Relaxed structures: Fm-3m NiSi2(110) on C2/m CuAl(10-1)

6 cells of NiSi2(110) on 3 of CuAl(10-1), with [001] along [111]; the film is strained by +1.5% and −4.0% in the plane and +1.3% along its normal. The learned potential PET-MAD placed the film on the substrate, for up to three pairs of terminations. DFT then relaxed up to 6 Å on each side of the interface, with the rest of the substrate held and the rest of the film rigid, and the same atoms of each slab alone.

The interface (60 Al, 60 Cu, 42 Ni and 84 Si atoms), relaxed in r2SCAN+rVV10:
246
Lattice="4.0622 9.7954 0 -12.1865 0 0 0 0 40.32" pbc="T T F"
Cu -6.094 6.043 7.173
Cu -2.032 6.043 7.173
Cu 2.03 6.043 7.173
Al -6.094 8.544 7.684
Al -2.032 8.544 7.684
Al 2.03 8.544 7.684
Al -8.125 4.831 7.866
Al -4.063 4.831 7.866
Al -0.001 4.831 7.866
Cu -8.124 7.257 7.978
Cu -4.062 7.257 7.978
Cu 0 7.257 7.978
Cu -8.125 9.779 8.226
Cu -4.063 9.779 8.226
Cu 0 9.779 8.226
Cu -8.124 2.511 8.461
Cu -4.062 2.511 8.461
Cu 0 2.511 8.461
Al -10.155 1.268 8.826
Al -6.093 1.268 8.826
Al -2.03 1.268 8.826
Cu -10.156 3.859 9.048
Cu -6.094 3.859 9.048
Cu -2.032 3.859 9.048
Al -6.094 6.321 9.526
Al -2.032 6.321 9.526
Al 2.03 6.321 9.526
Al -8.126 8.22 10.188
Al -4.064 8.22 10.188
Al -0.001 8.22 10.188
Cu -8.125 1.043 10.472
Cu -4.063 1.043 10.472
Cu -0.001 1.043 10.472
Al -8.124 3.772 10.643
Al -4.062 3.772 10.643
Al 0 3.772 10.643
Cu -10.156 2.398 11.319
Cu -6.094 2.398 11.319
Cu -2.032 2.398 11.319
Al -10.155 0.008 11.442
Al -6.092 0.008 11.442
Al -2.03 0.008 11.442
Cu -10.157 4.889 11.528
Cu -6.095 4.889 11.528
Cu -2.033 4.889 11.528
Cu -6.093 7.441 11.695
Cu -2.031 7.441 11.695
Cu 2.031 7.441 11.695
Al -8.124 6.117 12.284
Al -4.062 6.117 12.284
Al 0 6.117 12.284
Cu -8.124 8.748 12.595
Cu -4.062 8.748 12.595
Cu 0 8.748 12.595
Al -8.124 1.545 12.806
Al -4.062 1.545 12.806
Al 0 1.545 12.806
Al -10.155 3.388 13.567
Al -6.093 3.388 13.567
Al -2.031 3.388 13.567
Cu -6.093 5.981 13.779
Cu -2.031 5.981 13.779
Cu 2.031 5.981 13.779
Al -6.093 8.611 14.089
Al -2.031 8.611 14.089
Al 2.031 8.611 14.089
Cu -8.124 7.317 14.791
Cu -4.061 7.32 14.807
Cu -0.014 7.299 14.783
Cu -8.123 0.021 14.879
Cu -4.056 0.024 14.877
Cu 0.003 0.017 14.904
Al -8.119 4.931 14.887
Al -4.056 4.942 14.912
Al -0.01 4.924 14.917
Cu -8.129 2.545 14.989
Cu -0.007 2.539 15.012
Cu -4.047 2.557 14.991
Al -6.086 1.238 15.65
Al -10.161 1.195 15.708
Al -2.027 1.18 15.705
Cu -10.165 3.847 15.938
Cu -6.085 3.878 15.947
Cu -2.031 3.861 15.99
Al -2.045 6.523 16.221
Al 2.032 6.508 16.165
Al -6.106 6.571 16.181
Al 0.034 8.32 17.026
Cu -8.087 1.06 17.14
Cu -4.09 1.08 17.147
Al -8.164 8.313 17.104
Al -4.078 8.29 17.134
Cu -0.001 1.056 17.221
Al -8.119 3.727 17.443
Al -0.005 3.681 17.539
Al -4.066 3.779 17.519
Cu -2.055 2.276 18.01
Cu -10.115 2.365 18.059
Cu -6.067 2.444 18.103
Cu 2.042 4.989 18.078
Cu -6.145 5.074 18.078
Cu -2.037 5.021 18.178
Al -6.061 0.008 18.319
Al -10.124 0.005 18.441
Cu 1.995 7.406 18.395
Cu -6.119 7.45 18.513
Cu -2.095 7.406 18.561
Al 2.025 9.774 18.655
Al 0.074 5.955 19.304
Al -8.236 6.069 19.267
Al -4.165 6.091 19.365
Al -7.971 1.669 19.501
Cu -0.071 8.527 19.475
Al -4.134 1.628 19.584
Al 0.245 1.482 19.706
Cu -8.128 8.647 19.683
Cu -4.018 8.87 19.695
Al -2.07 3.507 19.954
Al -10.043 3.767 20.035
Al -6.067 3.881 20.086
Si -2.066 8.377 21.162
Si -6.403 7.672 21.385
Si 2.401 9.295 21.489
Si -9.701 0.241 21.557
Si 1.204 6.933 21.58
Ni -7.418 0.622 21.677
Si -8.467 2.728 21.735
Si -4.133 3.517 21.73
Si 0.263 4.5 21.714
Si -7.572 5.182 21.678
Ni -5.252 5.597 21.714
Ni -8.68 7.184 21.659
Si -5.171 1.063 21.791
Ni -10.773 2.376 21.827
Si -2.988 6.089 21.757
Ni 0.118 8.936 21.838
Si -0.847 2.043 21.859
Ni -1.936 4.054 22.09
Si -11.204 1.103 23.646
Si -6.916 1.883 23.587
Ni -8.017 3.975 23.64
Si -5.774 4.44 23.64
Si -9.157 6.043 23.579
Si -4.848 6.854 23.575
Si -0.358 7.685 23.627
Si -8.26 8.434 23.55
Ni -6.031 8.855 23.626
Si -3.788 9.291 23.597
Si -3.522 0.339 23.658
Ni -1.265 0.668 23.66
Ni -4.692 2.373 23.702
Si -10.289 3.603 23.675
Ni 0.801 5.656 23.679
Ni -2.621 7.319 23.725
Si -2.433 2.707 23.777
Si -1.452 5.341 23.784
Si -9.61 0.299 25.524
Si -7.563 5.214 25.546
Si -6.474 7.673 25.537
Ni -7.386 0.755 25.586
Si -5.133 1.133 25.58
Si -0.794 1.934 25.56
Ni -10.747 2.357 25.599
Si -8.507 2.78 25.559
Si -4.199 3.61 25.573
Ni -1.94 3.995 25.635
Si 0.309 4.408 25.563
Ni -5.323 5.646 25.592
Si -3.092 6.058 25.576
Si 1.23 6.877 25.564
Ni -8.706 7.236 25.578
Si -2.16 8.533 25.565
Ni 0.09 8.909 25.608
Si 2.345 9.268 25.552
Si -3.507 0.332 27.492
Ni -1.267 0.737 27.492
Si -11.213 1.141 27.493
Si -6.892 1.964 27.492
Ni -4.652 2.37 27.492
Si -2.412 2.774 27.493
Si -10.277 3.597 27.492
Ni -8.038 4.002 27.492
Si -5.797 4.407 27.493
Si -1.475 5.229 27.492
Ni 0.764 5.635 27.492
Si -9.182 6.039 27.493
Si -4.861 6.862 27.492
Ni -2.621 7.267 27.492
Si -0.381 7.672 27.493
Si -8.246 8.494 27.492
Ni -6.006 8.9 27.492
Si -3.766 9.304 27.493
Si -9.597 0.346 29.388
Ni -7.36 0.737 29.396
Si -5.122 1.125 29.39
Si -0.796 1.979 29.388
Ni -10.745 2.369 29.396
Si -8.507 2.757 29.39
Si -4.181 3.611 29.388
Ni -1.944 4.002 29.396
Si 0.294 4.39 29.39
Si -7.566 5.244 29.388
Ni -5.329 5.634 29.396
Si -3.091 6.022 29.39
Si 1.235 6.876 29.388
Ni -8.714 7.267 29.396
Si -6.476 7.655 29.39
Si -2.15 8.509 29.388
Ni 0.087 8.9 29.396
Si 2.326 9.288 29.39
Ni -1.266 0.736 31.207
Ni -4.651 2.369 31.207
Ni -8.036 4.001 31.207
Ni 0.766 5.634 31.207
Ni -2.62 7.266 31.207
Ni -6.005 8.899 31.207
Si -3.505 0.339 31.361
Si -11.211 1.133 31.362
Si -6.891 1.971 31.361
Si -2.41 2.766 31.362
Si -10.276 3.604 31.361
Si -5.795 4.398 31.362
Si -1.475 5.236 31.361
Si -9.18 6.031 31.362
Si -4.86 6.869 31.361
Si -0.379 7.663 31.362
Si -8.245 8.502 31.361
Si -3.764 9.296 31.362
Ni -7.358 0.735 33.169
Ni -10.743 2.368 33.169
Ni -1.942 4 33.169
Ni -5.327 5.633 33.169
Ni -8.712 7.266 33.169
Ni 0.089 8.898 33.169
Si -9.618 0.257 33.278
Si -5.096 1.21 33.275
Si -0.817 1.889 33.278
Si -8.481 2.843 33.275
Si -4.202 3.522 33.278
Si 0.32 4.475 33.275
Si -7.587 5.154 33.278
Si -3.065 6.108 33.275
Si 1.214 6.787 33.278
Si -6.45 7.74 33.275
Si -2.171 8.419 33.278
Si 2.351 9.373 33.275

The strained slab of Fm-3m NiSi2(110) alone (42 Ni and 84 Si atoms), relaxed in r2SCAN+rVV10:
126
Lattice="4.0622 9.7954 0 -12.1865 0 0 0 0 25.6" pbc="T T F"
Si -9.633 0.285 7.009
Si -5.102 1.229 7.009
Si -0.832 1.918 7.009
Si -8.487 2.861 7.009
Si -4.216 3.551 7.009
Si 0.315 4.494 7.009
Si -7.602 5.183 7.009
Si -3.07 6.126 7.009
Si 1.199 6.816 7.009
Si -6.456 7.759 7.009
Si -2.186 8.449 7.009
Si 2.346 9.391 7.009
Ni -7.368 0.757 7.093
Ni -10.753 2.389 7.093
Ni -1.951 4.022 7.093
Ni -5.336 5.655 7.093
Ni -8.721 7.287 7.093
Ni 0.08 8.92 7.093
Si -3.518 0.359 8.907
Si -11.216 1.155 8.908
Si -6.903 1.992 8.908
Si -2.415 2.788 8.908
Si -10.288 3.624 8.907
Si -5.8 4.421 8.908
Si -1.487 5.257 8.908
Si -9.185 6.053 8.908
Si -4.872 6.89 8.907
Si -0.384 7.686 8.908
Si -8.257 8.522 8.907
Si -3.769 9.318 8.908
Ni -1.274 0.757 9.055
Ni -4.659 2.39 9.055
Ni -8.044 4.022 9.055
Ni 0.757 5.655 9.055
Ni -2.628 7.288 9.055
Ni -6.013 8.92 9.055
Si -9.608 0.357 10.89
Ni -7.368 0.758 10.883
Si -5.127 1.159 10.891
Si -0.807 1.989 10.89
Ni -10.753 2.39 10.883
Si -8.512 2.792 10.89
Si -4.192 3.622 10.89
Ni -1.951 4.023 10.883
Si 0.289 4.424 10.89
Si -7.577 5.254 10.89
Ni -5.336 5.655 10.883
Si -3.096 6.057 10.89
Si 1.224 6.887 10.89
Ni -8.722 7.288 10.883
Si -6.481 7.689 10.89
Si -2.161 8.52 10.89
Ni 0.08 8.921 10.883
Si 2.32 9.322 10.891
Si -3.515 0.353 12.802
Ni -1.275 0.759 12.803
Si -11.221 1.163 12.803
Si -6.9 1.986 12.802
Ni -4.66 2.392 12.803
Si -2.42 2.796 12.803
Si -10.285 3.619 12.802
Ni -8.046 4.024 12.803
Si -5.805 4.428 12.803
Si -1.483 5.251 12.802
Ni 0.756 5.657 12.803
Si -9.19 6.061 12.803
Si -4.869 6.884 12.802
Ni -2.629 7.289 12.803
Si -0.389 7.694 12.803
Si -8.254 8.516 12.802
Ni -6.014 8.922 12.803
Si -3.774 9.326 12.803
Si -9.605 0.368 14.698
Ni -7.368 0.759 14.706
Si -5.13 1.147 14.7
Si -0.804 2 14.698
Ni -10.753 2.391 14.706
Si -8.515 2.779 14.7
Si -4.189 3.633 14.698
Ni -1.952 4.024 14.706
Si 0.286 4.412 14.7
Si -7.574 5.266 14.698
Ni -5.337 5.656 14.706
Si -3.099 6.044 14.7
Si 1.227 6.898 14.698
Ni -8.722 7.289 14.706
Si -6.484 7.677 14.7
Si -2.158 8.531 14.698
Ni 0.079 8.921 14.706
Si 2.317 9.309 14.7
Ni -1.274 0.758 16.517
Ni -4.659 2.39 16.517
Ni -8.044 4.023 16.517
Ni 0.758 5.656 16.517
Ni -2.628 7.288 16.517
Ni -6.013 8.921 16.517
Si -3.513 0.36 16.671
Si -11.219 1.155 16.672
Si -6.899 1.993 16.671
Si -2.418 2.787 16.672
Si -10.284 3.626 16.671
Si -5.803 4.42 16.672
Si -1.482 5.258 16.671
Si -9.188 6.052 16.672
Si -4.868 6.891 16.671
Si -0.387 7.685 16.672
Si -8.253 8.523 16.671
Si -3.772 9.318 16.672
Ni -7.366 0.757 18.479
Ni -10.752 2.39 18.479
Ni -1.95 4.022 18.479
Ni -5.335 5.655 18.479
Ni -8.72 7.287 18.479
Ni 0.081 8.92 18.479
Si -9.626 0.278 18.588
Si -5.104 1.232 18.586
Si -0.825 1.911 18.588
Si -8.489 2.865 18.586
Si -4.21 3.544 18.588
Si 0.312 4.497 18.586
Si -7.595 5.176 18.588
Si -3.073 6.13 18.586
Si 1.206 6.809 18.588
Si -6.458 7.762 18.586
Si -2.179 8.441 18.588
Si 2.343 9.395 18.586

The interface (60 Al, 60 Cu, 42 Ni and 84 Si atoms), relaxed in r2SCAN+rVV10:
246
Lattice="4.0622 9.7954 0 -12.1865 0 0 0 0 40.32" pbc="T T F"
Al -8.126 8.262 7.229
Al -4.064 8.262 7.229
Al -0.002 8.262 7.229
Cu -8.126 1.041 7.483
Cu -4.063 1.041 7.483
Cu -0.001 1.041 7.483
Al -8.124 3.603 7.989
Al -4.062 3.603 7.989
Al 0 3.603 7.989
Al -6.094 9.745 8.248
Al -2.032 9.745 8.248
Al 2.03 9.745 8.248
Cu -10.156 2.34 8.357
Cu -6.093 2.34 8.357
Cu -2.031 2.34 8.357
Cu -10.156 4.844 8.568
Cu -6.094 4.844 8.568
Cu -2.031 4.844 8.568
Cu -6.094 7.388 8.561
Cu -2.032 7.388 8.561
Cu 2.03 7.388 8.561
Al -8.124 6.134 9.168
Al -4.062 6.134 9.168
Al 0 6.134 9.168
Cu -8.125 8.735 9.64
Cu -4.063 8.735 9.64
Cu -0.001 8.735 9.64
Al -8.124 1.433 9.87
Al -4.062 1.433 9.87
Al 0 1.433 9.87
Al -10.156 3.332 10.568
Al -6.093 3.332 10.568
Al -2.031 3.332 10.568
Cu -6.094 5.993 10.778
Cu -2.032 5.993 10.778
Cu 2.03 5.993 10.778
Al -6.094 8.627 11.069
Al -2.032 8.627 11.069
Al 2.03 8.627 11.069
Cu -8.126 7.27 11.742
Cu -4.063 7.27 11.742
Cu -0.001 7.27 11.742
Al -8.123 4.902 11.812
Al -4.061 4.902 11.812
Al 0.001 4.902 11.812
Cu -4.064 9.794 11.918
Cu -0.002 9.794 11.918
Cu 4.06 9.794 11.918
Cu -8.125 2.54 12.056
Cu -4.063 2.54 12.056
Cu -0.001 2.54 12.056
Al -10.155 1.212 12.666
Al -6.093 1.212 12.666
Al -2.031 1.212 12.666
Cu -10.155 3.843 12.976
Cu -6.093 3.843 12.976
Cu -2.031 3.843 12.976
Al -6.093 6.436 13.188
Al -2.031 6.436 13.188
Al 2.031 6.436 13.188
Al -8.124 8.278 13.949
Al -4.062 8.278 13.949
Al 0 8.278 13.949
Cu -8.124 1.076 14.161
Cu -4.062 1.076 14.161
Cu 0 1.076 14.161
Al -8.124 3.706 14.471
Al -4.062 3.706 14.471
Al 0 3.706 14.471
Cu -10.154 2.396 15.129
Cu -2.036 2.385 15.143
Al -10.166 0.023 15.211
Cu -6.095 2.406 15.175
Al -6.082 0.036 15.268
Al -2.045 0.014 15.257
Cu -10.142 4.918 15.283
Cu -6.116 4.912 15.286
Cu -2.022 4.908 15.27
Cu -6.104 7.427 15.433
Cu -2.028 7.434 15.42
Cu 2.034 7.423 15.422
Al -4.083 6.065 16.035
Al -8.133 6.094 16.126
Al 0.026 6.093 16.104
Cu -8.146 8.762 16.335
Cu -4.051 8.831 16.295
Cu -0.002 8.763 16.349
Al 0.002 1.54 16.576
Al -4.075 1.554 16.614
Al -8.132 1.519 16.653
Al -10.111 3.419 17.312
Al -2.059 3.407 17.347
Al -6.127 3.442 17.391
Cu -2.03 5.923 17.536
Cu -6.149 6 17.647
Cu 2.065 5.922 17.67
Al -6.098 8.864 17.705
Al -2.056 8.7 17.821
Al 2.033 8.658 17.808
Cu -4.103 7.297 18.215
Cu -0.059 7.343 18.437
Cu -8.121 7.401 18.541
Cu -4.003 0.024 18.721
Cu 0.004 0.104 18.668
Cu -0.011 2.634 18.681
Cu -8.131 2.543 18.831
Cu -4.049 2.552 18.812
Al -4.28 4.999 19.038
Cu -4.141 9.669 19.013
Al -7.932 5.022 19.139
Al -0.027 5.027 19.061
Al -1.982 1.274 19.398
Al -6.066 1.036 19.45
Al -10.175 1.376 19.467
Cu -10.142 3.987 19.61
Cu -2.088 3.922 19.729
Al -2.256 6.727 19.739
Cu -6.09 3.429 19.828
Al -6.001 7.329 19.807
Al 1.949 6.875 19.892
Si -8.055 8.286 21.288
Si -3.341 0.105 21.395
Si -0.077 7.52 21.411
Si -3.446 9.175 21.481
Ni -1.056 0.525 21.627
Ni -4.436 2.205 21.625
Ni -7.749 3.852 21.621
Si -1.216 5.074 21.636
Ni 1.063 5.383 21.632
Si -10.974 0.85 21.742
Si -6.673 1.785 21.74
Si -2.177 2.594 21.671
Si -9.997 3.272 21.738
Si -5.43 4.386 21.726
Si -8.853 5.84 21.666
Si -4.456 6.684 21.697
Ni -5.714 8.648 21.764
Ni -2.268 7.178 21.915
Si -4.834 0.956 23.481
Si -0.553 1.743 23.503
Si -8.242 2.628 23.543
Si -3.907 3.402 23.511
Si 0.582 4.214 23.54
Si -7.262 5.056 23.54
Si 1.509 6.664 23.5
Ni -8.411 7.096 23.548
Ni 0.382 8.712 23.538
Si 2.609 9.119 23.499
Si -9.326 0.118 23.578
Ni -7.114 0.603 23.646
Ni -10.487 2.157 23.649
Ni -1.655 3.805 23.598
Si -2.766 5.859 23.64
Si -6.167 7.483 23.62
Ni -5.015 5.463 23.68
Si -1.872 8.41 23.672
Si -3.212 0.135 25.448
Ni -0.977 0.553 25.5
Si -10.928 0.95 25.517
Si -6.612 1.812 25.506
Ni -4.362 2.17 25.468
Si -2.12 2.583 25.491
Si -10.009 3.424 25.499
Ni -7.768 3.85 25.488
Si -5.51 4.21 25.512
Si -1.191 5.047 25.487
Ni 1.045 5.468 25.488
Si -8.904 5.886 25.467
Si -4.571 6.701 25.524
Si -0.085 7.51 25.453
Si -7.971 8.314 25.451
Ni -5.724 8.721 25.542
Si -3.486 9.134 25.502
Ni -2.328 7.096 25.558
Si -9.314 0.157 27.414
Ni -7.075 0.562 27.414
Si -4.835 0.967 27.415
Si -0.513 1.79 27.414
Ni -10.46 2.195 27.414
Si -8.22 2.599 27.415
Si -3.898 3.422 27.414
Ni -1.659 3.828 27.414
Si 0.582 4.232 27.415
Si -7.283 5.055 27.414
Ni -5.044 5.46 27.414
Si -2.803 5.865 27.415
Si 1.518 6.687 27.414
Ni -8.429 7.093 27.414
Si -6.188 7.497 27.415
Si -1.867 8.32 27.414
Ni 0.372 8.725 27.414
Si 2.613 9.13 27.415
Si -3.218 0.172 29.31
Ni -0.981 0.562 29.318
Si -10.929 0.95 29.312
Si -6.604 1.804 29.31
Ni -4.367 2.195 29.318
Si -2.128 2.583 29.312
Si -9.989 3.437 29.31
Ni -7.752 3.827 29.318
Si -5.513 4.215 29.312
Si -1.187 5.069 29.31
Ni 1.05 5.46 29.318
Si -8.898 5.848 29.312
Si -4.572 6.702 29.31
Ni -2.335 7.093 29.318
Si -0.097 7.48 29.312
Si -7.958 8.334 29.31
Ni -5.721 8.725 29.318
Si -3.482 9.113 29.312
Ni -7.073 0.561 31.128
Ni -10.458 2.194 31.128
Ni -1.657 3.827 31.128
Ni -5.042 5.459 31.128
Ni -8.427 7.092 31.128
Ni 0.374 8.724 31.128
Si -9.313 0.164 31.283
Si -4.832 0.958 31.284
Si -0.512 1.797 31.283
Si -8.217 2.591 31.284
Si -3.897 3.429 31.283
Si 0.584 4.223 31.284
Si -7.282 5.062 31.283
Si -2.801 5.856 31.284
Si 1.519 6.694 31.283
Si -6.186 7.489 31.284
Si -1.866 8.327 31.283
Si 2.615 9.121 31.284
Ni -0.979 0.561 33.091
Ni -4.365 2.193 33.091
Ni -7.75 3.826 33.091
Ni 1.052 5.458 33.091
Ni -2.333 7.091 33.091
Ni -5.719 8.724 33.091
Si -3.24 0.082 33.199
Si -10.904 1.036 33.197
Si -6.625 1.714 33.199
Si -2.102 2.668 33.197
Si -10.01 3.347 33.199
Si -5.488 4.301 33.197
Si -1.208 4.98 33.199
Si -8.873 5.933 33.197
Si -4.594 6.612 33.199
Si -0.071 7.566 33.197
Si -7.979 8.245 33.199
Si -3.456 9.198 33.197

The interface (60 Al, 60 Cu, 42 Ni and 84 Si atoms), relaxed in r2SCAN+rVV10:
246
Lattice="4.0622 9.7954 0 -12.1865 0 0 0 0 40.32" pbc="T T F"
Al -6.098 6.399 7.169
Al -2.036 6.399 7.169
Al 2.026 6.399 7.169
Al -8.126 8.195 7.654
Al -4.064 8.195 7.654
Al -0.001 8.195 7.654
Cu -8.126 1.003 8.005
Cu -4.063 1.003 8.005
Cu -0.001 1.003 8.005
Al -8.126 3.604 8.417
Al -4.064 3.604 8.417
Al -0.002 3.604 8.417
Al -6.095 9.722 8.751
Al -2.032 9.722 8.751
Al 2.03 9.722 8.751
Cu -10.156 2.321 8.898
Cu -6.094 2.321 8.898
Cu -2.032 2.321 8.898
Cu -10.157 4.835 9.048
Cu -6.095 4.835 9.048
Cu -2.033 4.835 9.048
Cu -6.096 7.428 9.374
Cu -2.034 7.428 9.374
Cu 2.029 7.428 9.374
Al -8.125 6.081 9.79
Al -4.063 6.081 9.79
Al -0.001 6.081 9.79
Cu -8.126 8.745 10.146
Cu -4.064 8.745 10.146
Cu -0.001 8.745 10.146
Al -8.126 1.45 10.385
Al -4.064 1.45 10.385
Al -0.002 1.45 10.385
Al -10.156 3.339 11.1
Al -6.094 3.339 11.1
Al -2.032 3.339 11.1
Cu -6.094 5.925 11.379
Cu -2.031 5.925 11.379
Cu 2.031 5.925 11.379
Al -6.093 8.65 11.642
Al -2.031 8.65 11.642
Al 2.031 8.65 11.642
Cu -8.126 7.272 12.284
Cu -4.063 7.272 12.284
Cu -0.001 7.272 12.284
Al -8.123 4.898 12.425
Al -4.061 4.898 12.425
Al 0.001 4.898 12.425
Cu -8.126 0.006 12.462
Cu -4.064 0.006 12.462
Cu -0.002 0.006 12.462
Cu -8.124 2.539 12.546
Cu -4.062 2.539 12.546
Cu 0 2.539 12.546
Al -10.155 1.212 13.229
Al -6.093 1.212 13.229
Al -2.031 1.212 13.229
Cu -10.155 3.843 13.539
Cu -6.093 3.843 13.539
Cu -2.031 3.843 13.539
Al -6.093 6.436 13.751
Al -2.031 6.436 13.751
Al 2.031 6.436 13.751
Al -8.124 8.278 14.512
Al -4.062 8.278 14.512
Al 0 8.278 14.512
Cu -8.124 1.076 14.724
Cu -4.062 1.076 14.724
Cu 0 1.076 14.724
Al -4.065 3.73 15.044
Al 0.001 3.728 15.049
Al -8.119 3.735 15.052
Cu -10.147 2.372 15.629
Cu -6.093 2.388 15.668
Cu -2.04 2.385 15.715
Al -6.086 0.016 15.822
Cu -6.09 4.948 15.838
Cu -2.041 4.945 15.806
Cu 2.043 4.945 15.822
Al -2.021 0.004 15.875
Al -6.097 9.794 15.857
Cu -6.088 7.411 15.993
Cu -2.039 7.441 15.957
Cu 2.047 7.423 15.977
Al 0.011 6.111 16.7
Al -8.126 6.104 16.805
Al -4.075 6.118 16.777
Cu -8.099 8.702 16.947
Cu 0.02 8.708 16.92
Cu -4.073 8.757 16.937
Al 0.015 1.548 17.08
Al -8.139 1.529 17.156
Al -4.061 1.552 17.176
Al -10.142 3.434 17.77
Al -6.125 3.482 17.792
Al -2.035 3.515 17.856
Cu -2.039 6.072 18.116
Cu -6.075 5.979 18.288
Cu 1.997 5.953 18.265
Al -2.034 8.641 18.34
Al 2.037 8.446 18.461
Al -6.021 8.504 18.497
Cu -12.042 0.025 19.11
Cu -4.014 0.002 19.156
Cu 0.049 2.544 19.192
Cu -3.932 7.365 19.242
Cu -8.128 0.033 19.336
Cu -8.119 2.659 19.288
Al -0.168 5.04 19.343
Cu -8.073 7.363 19.26
Cu -0.172 7.409 19.346
Cu -4.04 2.559 19.422
Al -6.058 1.273 19.547
Al -1.91 1.075 19.709
Al -3.763 5.042 19.696
Al -8.195 5.057 19.659
Al -10.11 1.323 19.874
Cu -10.326 3.943 20.042
Cu -5.981 4.098 20.021
Cu -1.888 3.416 20.245
Si -4.63 8.446 21.442
Si -1.178 6.838 21.526
Si 3.049 7.574 21.542
Si -12.026 0.206 21.579
Si -7.744 1.028 21.583
Si -5.736 5.883 21.646
Si -0.27 9.249 21.568
Ni -6.87 7.938 21.695
Ni -5.449 1.516 21.845
Si -3.199 1.932 21.77
Si 0.952 2.604 21.8
Ni -8.929 3.028 21.815
Ni -0.052 4.701 21.791
Si 2.182 5.321 21.811
Ni -3.505 6.477 21.758
Ni 1.971 9.648 21.857
Si -6.731 3.437 21.99
Si -2.311 4.618 22
Si -6.404 9.195 23.547
Si -5.964 0.248 23.625
Si 0.355 5.997 23.617
Si -7.344 6.809 23.598
Si -3.034 7.675 23.599
Ni -0.767 8.014 23.621
Si 1.478 8.42 23.65
Ni -4.17 9.68 23.612
Si -1.716 1.097 23.693
Ni 0.524 1.426 23.711
Si -9.416 1.867 23.662
Si -5.051 2.744 23.715
Ni -2.829 3.196 23.735
Si -0.562 3.512 23.682
Si -8.481 4.348 23.651
Si -4.019 5.258 23.657
Ni -6.23 4.785 23.772
Ni 2.615 6.392 23.767
Si -7.776 1.087 25.537
Si -1.253 6.815 25.54
Si -4.634 8.458 25.53
Si -0.33 9.232 25.542
Si 0.091 0.247 25.591
Ni -5.531 1.478 25.612
Si -3.29 1.913 25.593
Si 1.024 2.704 25.573
Ni -8.927 3.123 25.597
Si -6.679 3.524 25.61
Si -2.358 4.391 25.611
Ni -0.105 4.764 25.593
Si 2.13 5.166 25.608
Si -5.746 6.021 25.603
Ni -3.496 6.426 25.601
Si 3.071 7.641 25.594
Ni -6.874 8.044 25.593
Ni 1.898 9.668 25.627
Si -6 0.277 27.507
Si -1.678 1.099 27.506
Ni 0.561 1.505 27.507
Si -9.385 1.909 27.507
Si -5.064 2.732 27.506
Ni -2.824 3.138 27.507
Si -0.584 3.542 27.507
Si -8.449 4.365 27.506
Ni -6.209 4.77 27.507
Si -3.969 5.175 27.507
Si 0.353 5.997 27.506
Ni 2.592 6.403 27.507
Si -7.354 6.807 27.507
Si -3.032 7.63 27.506
Ni -0.793 8.035 27.507
Si 1.447 8.44 27.507
Si -6.418 9.262 27.506
Ni -4.178 9.668 27.507
Si 0.091 0.26 29.404
Si -7.769 1.114 29.402
Ni -5.532 1.505 29.41
Si -3.294 1.893 29.404
Si 1.032 2.747 29.402
Ni -8.917 3.137 29.41
Si -6.679 3.525 29.404
Si -2.353 4.379 29.402
Ni -0.116 4.77 29.41
Si 2.123 5.158 29.404
Si -5.738 6.012 29.402
Ni -3.501 6.402 29.41
Si -1.263 6.79 29.404
Si 3.063 7.644 29.402
Ni -6.886 8.035 29.41
Si -4.648 8.423 29.404
Si -0.322 9.277 29.402
Ni 1.915 9.668 29.41
Ni 0.563 1.504 31.221
Ni -2.823 3.137 31.221
Ni -6.208 4.769 31.221
Ni 2.594 6.402 31.221
Ni -0.791 8.034 31.221
Ni -4.177 9.667 31.221
Si -5.998 0.268 31.376
Si -1.677 1.107 31.375
Si -9.383 1.901 31.376
Si -5.063 2.739 31.375
Si -0.582 3.534 31.376
Si -8.448 4.372 31.375
Si -3.967 5.166 31.376
Si 0.354 6.004 31.375
Si -7.352 6.799 31.376
Si -3.031 7.637 31.375
Si 1.449 8.431 31.376
Si -6.417 9.27 31.375
Ni -5.53 1.503 33.183
Ni -8.915 3.136 33.183
Ni -0.114 4.768 33.183
Ni -3.499 6.401 33.183
Ni -6.884 8.034 33.183
Ni 1.917 9.666 33.183
Si 0.117 0.346 33.29
Si -7.79 1.024 33.292
Si -3.268 1.978 33.29
Si 1.011 2.657 33.292
Si -6.653 3.611 33.29
Si -2.374 4.29 33.292
Si 2.148 5.243 33.29
Si -5.759 5.922 33.292
Si -1.237 6.876 33.29
Si 3.042 7.555 33.292
Si -4.622 8.508 33.29
Si -0.343 9.187 33.292
